Relaxed crystal structures

Cs8Cu16IrV7Se32 (P1), relaxed in r2SCAN+rVV10:
{"group": "P1", "cell": {"a": 12.383, "b": 12.816, "c": 12.868, "alpha": 116.01, "beta": 74.61, "gamma": 114.65}, "sites": [["Cs", "1a", 0.2638, 0.4069, 0.5138], ["Cs", "1a", 0.9681, 0.0903, 0.7533], ["Cs", "1a", 0.5085, 0.9079, 0.7597], ["Cs", "1a", 0.2155, 0.593, 1.0035], ["Cs", "1a", 0.7628, 0.4033, 0.0128], ["Cs", "1a", 0.4649, 0.0907, 0.2567], ["Cs", "1a", 0.0109, 0.8996, 0.2599], ["Cs", "1a", 0.7153, 0.5928, 0.5039], ["Cu", "1a", 0.0554, 0.1281, 0.0752], ["Cu", "1a", 0.8058, 0.1273, 0.324], ["Cu", "1a", 0.4745, 0.4319, 0.7543], ["Cu", "1a", 0.8855, 0.3186, 0.6411], ["Cu", "1a", 0.3035, 0.6262, 0.3231], ["Cu", "1a", 0.0539, 0.6251, 0.5721], ["Cu", "1a", 0.7194, 0.9235, 0.9993], ["Cu", "1a", 0.1354, 0.8185, 0.8918], ["Cu", "1a", 0.5625, 0.1314, 0.5736], ["Cu", "1a", 0.304, 0.1306, 0.8299], ["Cu", "1a", 0.9667, 0.4186, 0.247], ["Cu", "1a", 0.3834, 0.3188, 0.143], ["Cu", "1a", 0.8076, 0.6309, 0.8242], ["Cu", "1a", 0.5549, 0.6302, 0.076], ["Cu", "1a", 0.2083, 0.9135, 0.4894], ["Cu", "1a", 0.6341, 0.8184, 0.3929], ["Ir", "1a", 0.3373, 0.2059, 0.6218], ["V", "1a", 0.7626, 0.0682, 0.517], ["V", "1a", 0.5956, 0.6776, 0.876], ["V", "1a", 0.0105, 0.5689, 0.7667], ["V", "1a", 0.8424, 0.1717, 0.1231], ["V", "1a", 0.2601, 0.0685, 0.0194], ["V", "1a", 0.0894, 0.667, 0.3703], ["V", "1a", 0.5094, 0.569, 0.2676], ["Se", "1a", 0.1939, 0.0953, 0.4902], ["Se", "1a", 0.031, 0.4027, 0.7727], ["Se", "1a", 0.3563, 0.0278, 0.6269], ["Se", "1a", 0.8683, 0.4972, 0.6382], ["Se", "1a", 0.5368, 0.3025, 0.5613], ["Se", "1a", 0.6999, 0.1863, 0.7022], ["Se", "1a", 0.2816, 0.3034, 0.8189], ["Se", "1a", 0.9456, 0.187, 0.4537], ["Se", "1a", 0.458, 0.6093, 0.7514], ["Se", "1a", 0.2805, 0.9017, 0.0243], ["Se", "1a", 0.616, 0.5066, 0.8848], ["Se", "1a", 0.1199, 0.9979, 0.889], ["Se", "1a", 0.7772, 0.7957, 0.8091], ["Se", "1a", 0.9488, 0.6867, 0.9518], ["Se", "1a", 0.5296, 0.7955, 0.058], ["Se", "1a", 0.1936, 0.6881, 0.703], ["Se", "1a", 0.7045, 0.1021, 0.9983], ["Se", "1a", 0.5287, 0.4027, 0.2748], ["Se", "1a", 0.8631, 0.0016, 0.1321], ["Se", "1a", 0.3691, 0.4974, 0.1371], ["Se", "1a", 0.0245, 0.2912, 0.057], ["Se", "1a", 0.1971, 0.1865, 0.2036], ["Se", "1a", 0.7773, 0.2908, 0.3056], ["Se", "1a", 0.444, 0.1874, 0.956], ["Se", "1a", 0.9514, 0.5973, 0.2458], ["Se", "1a", 0.7809, 0.9011, 0.5235], ["Se", "1a", 0.1113, 0.498, 0.3801], ["Se", "1a", 0.6203, 0.9979, 0.3889], ["Se", "1a", 0.2707, 0.788, 0.3043], ["Se", "1a", 0.4459, 0.6876, 0.4518], ["Se", "1a", 0.0246, 0.7873, 0.5523], ["Se", "1a", 0.6935, 0.6873, 0.2055]]}

CsCu2VSe4 (Ama2), relaxed in r2SCANh:
{"group": "Ama2", "cell": {"a": 7.782, "b": 19.717, "c": 5.628}, "sites": [["Cs", "4b", 0.25, 0.1849, 0], ["Cu", "4a", 0, 0, 0.2582], ["Cu", "4b", 0.25, 0.3988, 0.2442], ["V", "4b", 0.25, 0.3983, 0.7452], ["Se", "4b", 0.25, 0.3043, 0.511], ["Se", "4b", 0.25, 0.4953, 0.5064], ["Se", "8c", 0.0078, 0.3964, 0.9801]]}
